Relaxed surfaces of ZnTe (F-43m)

Miller indices refer to the conventional cell with roughly a = 6.1 Å. A slab's termination, or an adsorbate's site, needn't be the most stable one. Unless it was free, the lattice is the bulk crystal's, which may come from another functional.

A (110) slab (10 Te and 10 Zn atoms), relaxed in r2SCAN+rVV10 with the first 4 atoms held:
20
Lattice="4.3004 0 0 0 6.0816 0 0 0 33.6116" pbc="T T F"
Zn 0 0 15.731
Te 2.15 1.52 15.731
Zn 2.15 3.041 17.881
Te 0 4.561 17.881
Te 2.15 1.651 6.93
Zn 0 0.441 7.672
Zn 2.15 2.997 9.18
Te 0 4.536 9.314
Te 2.15 1.526 11.403
Zn 0 6.075 11.462
Zn 2.15 3.028 13.567
Te 0 4.552 13.595
Te 2.15 1.511 20.016
Zn 0 6.069 20.045
Zn 2.15 3.035 22.15
Te 0 4.566 22.209
Te 2.15 1.495 24.298
Zn 0 6.038 24.432
Zn 2.15 3.482 25.939
Te 0 4.691 26.681
